Relaxed point defects in Ho4PtTl (F-43m)

Each is one defect in a periodic cell, named by the atoms that it adds and removes. Nearby atoms may have rearranged, and its site needn't be the most stable one. Unless it was free, the lattice is the bulk crystal's, which may come from another functional.

One Ho vacancy (Ho31Pt8Tl8), relaxed in r2SCAN:
47
Lattice="6.8101 0 6.8101 0 -6.8101 -6.8101 27.2402 0 0" pbc="T T T"
Ho 15.008 -5.422 -5.403
Pt 12.154 -5.366 -5.346
Tl 4.556 -4.651 -4.639
Ho 6.811 -6.809 -4.264
Ho 10.24 -6.004 -3.365
Ho 23.841 -5.968 -3.419
Ho 12.798 -3.412 -3.398
Ho 21.262 -3.426 -3.384
Ho 27.273 -6.797 -2.602
Tl 15.833 -4.598 -2.212
Tl 29.475 -4.568 -2.242
Tl 4.556 -2.171 -2.159
Pt 8.166 -5.299 -1.511
Ho 5.39 -5.409 -1.401
Ho 19.046 -5.433 -1.377
Pt 21.899 -5.368 -1.442
Pt 12.154 -1.464 -1.444
Ho 15.008 -1.407 -1.388
Ho 10.24 -3.445 -0.806
Ho 23.841 -3.391 -0.842
Ho 24.665 -6.801 -0.009
Ho 29.794 -6.795 -0.015
Ho 13.582 -4.297 0.015
Ho 27.273 -4.209 -0.014
Ho 20.428 -2.576 0.003
Ho 6.811 -2.546 -0.001
Ho 9.386 -0.016 0.016
Ho 17.021 -3.413 0.827
Ho 30.686 -3.359 0.812
Ho 8.231 -5.456 1.335
Pt 32.608 -5.346 1.447
Ho 12.24 -1.405 1.405
Pt 15.09 -1.442 1.442
Ho 25.817 -1.379 1.379
Pt 28.594 -1.508 1.508
Tl 25.029 -4.588 2.218
Tl 9.034 -2.24 2.24
Tl 22.657 -2.218 2.218
Ho 20.428 -0.003 2.576
Ho 14.462 -3.381 3.381
Ho 33.268 -3.4 3.4
Ho 17.021 -0.827 3.413
Ho 30.686 -0.812 3.359
Ho 13.582 -0.015 4.297
Tl 25.029 -2.218 4.588
Pt 32.608 -1.447 5.346
Ho 8.231 -1.335 5.456

One interstitial H atom (HHo32Pt8Tl8), relaxed in r2SCAN with the lattice free:
49
Lattice="-6.8075 0 6.8075 6.8075 0 6.8075 0 13.6107 0" pbc="T T T"
Ho 0.001 6.791 2.576
Ho -0.836 3.395 3.39
Ho 0.841 10.201 3.39
Ho 0.001 0 4.204
Tl 2.222 2.217 4.578
Tl -2.216 11.395 4.573
Pt -1.439 5.351 5.35
Pt 1.459 8.246 5.34
Ho 1.404 5.408 5.395
Ho -1.377 8.194 5.411
Ho -3.398 3.395 5.953
Ho 3.409 10.201 5.959
Ho -2.584 0 6.79
Ho 2.595 0 6.798
Ho 0.006 2.595 6.794
Ho -4.212 6.791 6.79
Ho 4.223 6.791 6.798
Ho 0.006 11.04 6.794
Ho 3.409 3.395 7.635
Ho -3.398 10.201 7.629
Ho -5.403 1.382 8.193
Pt 5.369 1.44 8.238
Ho -1.393 5.408 8.193
Pt 1.45 5.351 8.238
Pt -1.448 8.246 8.248
Ho 1.388 8.194 8.177
Pt -5.348 12.156 8.248
Ho 5.43 12.207 8.177
Tl -2.211 2.217 9.01
Tl -4.586 4.573 9.01
Tl 4.592 9.006 9.015
Tl 2.227 11.395 9.015
Ho 0.01 0 9.383
Ho 3.409 0.827 10.198
Ho 0.847 3.395 10.198
H 3.409 3.395 10.198
Ho 3.409 5.963 10.198
Ho -3.398 7.632 10.198
Ho -0.83 10.201 10.198
Ho -3.398 12.769 10.198
Ho 0.01 6.791 11.012
Tl -2.211 4.573 11.385
Tl 2.227 9.006 11.38
Pt -1.448 12.156 12.148
Ho -1.393 1.382 12.203
Pt 1.45 1.44 12.157
Ho 1.388 12.207 12.219
Ho 0.006 4.195 13.601
Ho 0.006 9.361 13.601

One Pt vacancy (Ho32Pt7Tl8), relaxed in r2SCAN:
47
Lattice="6.8101 0 6.8101 0 -6.8101 -6.8101 27.2402 0 0" pbc="T T T"
Ho 4.239 -6.804 -6.803
Ho 9.301 -6.768 -6.748
Ho 1.399 -5.411 -5.408
Pt 25.792 -5.359 -5.354
Tl 18.204 -4.6 -4.588
Ho 20.481 -6.76 -4.343
Ho 10.229 -5.956 -3.404
Ho 23.832 -5.978 -3.392
Ho 21.262 -3.409 -3.392
Ho 26.402 -3.406 -3.405
Ho 13.625 -6.806 -2.583
Ho 27.242 -6.808 -2.577
Tl 15.839 -4.591 -2.217
Tl 29.467 -4.583 -2.223
Tl 18.199 -2.231 -2.208
Pt 21.841 -5.399 -1.475
Ho 5.426 -5.399 -1.383
Ho 19.031 -5.442 -1.396
Pt 8.285 -5.335 -1.424
Ho 1.411 -1.384 -1.383
Ho 14.988 -1.399 -1.396
Ho 10.201 -3.419 -0.847
Ho 23.839 -3.401 -0.844
Ho 27.24 -4.211 -0.019
Ho 6.817 -2.571 0.007
Ho 20.431 -2.588 -0.006
Ho 13.662 -4.319 0.062
Ho 17.042 -3.389 0.846
Ho 30.643 -3.407 0.842
Pt 18.984 -5.374 1.434
Ho 21.818 -5.422 1.381
Ho 12.226 -1.394 1.387
Pt 15.056 -1.446 1.434
Ho 25.851 -1.389 1.399
Pt 28.691 -1.448 1.456
Tl 11.406 -4.576 2.222
Tl 9.044 -2.214 2.222
Tl 22.64 -2.227 2.222
Ho 6.801 -0.009 2.625
Ho 14.475 -3.391 3.406
Ho 19.582 -3.424 3.384
Ho 17.007 -0.848 3.384
Ho 30.644 -0.839 3.405
Tl 11.418 -2.202 4.586
Pt 32.607 -1.443 5.362
Ho 24.653 0.001 6.804
Ho 29.839 0 6.792

One Tl vacancy (Ho32Pt8Tl7), relaxed in r2SCAN:
47
Lattice="6.8101 0 6.8101 0 -6.8101 -6.8101 27.2402 0 0" pbc="T T T"
Ho 15.006 -5.424 -5.411
Pt 12.164 -5.369 -5.34
Tl 4.584 -4.581 -4.568
Ho 23.831 -5.98 -3.418
Ho 10.211 -5.926 -3.401
Ho 7.694 -3.409 -3.401
Ho 12.79 -3.41 -3.394
Ho 13.629 -6.802 -2.547
Tl 15.83 -4.601 -2.203
Tl 29.481 -4.569 -2.244
Pt 8.257 -5.363 -1.454
Pt 21.88 -5.36 -1.451
Ho 5.41 -5.436 -1.414
Ho 19.036 -5.43 -1.384
Pt 12.16 -1.46 -1.43
Ho 15 -1.394 -1.384
Ho 10.214 -3.406 -0.806
Ho 23.83 -3.411 -0.846
Ho 29.809 -6.789 -0.036
Ho 13.588 -4.248 0.026
Ho 27.261 -4.241 -0.036
Ho 6.797 -2.574 -0.003
Ho 20.43 -2.583 -0.006
Ho 4.236 -0.013 -0.003
Ho 9.372 -0.032 0.026
Ho 17.017 -3.413 0.827
Ho 30.64 -3.41 0.884
Ho 8.21 -5.411 1.388
Pt 32.605 -5.349 1.426
Ho 12.219 -1.401 1.401
Ho 25.845 -1.395 1.371
Pt 28.701 -1.446 1.426
Pt 15.062 -1.456 1.47
Tl 25.024 -4.594 2.209
Tl 9.039 -2.226 2.242
Tl 22.646 -2.216 2.209
Ho 6.802 -0.008 2.554
Ho 20.428 -0.002 2.568
Ho 28.071 -3.409 3.392
Ho 33.219 -3.403 3.391
Ho 17.02 -0.83 3.416
Ho 30.647 -0.831 3.391
Ho 27.23 -0.01 4.212
Tl 25.013 -2.227 4.582
Pt 32.601 -1.449 5.346
Ho 8.184 -1.4 5.397
Ho 24.657 0 6.804
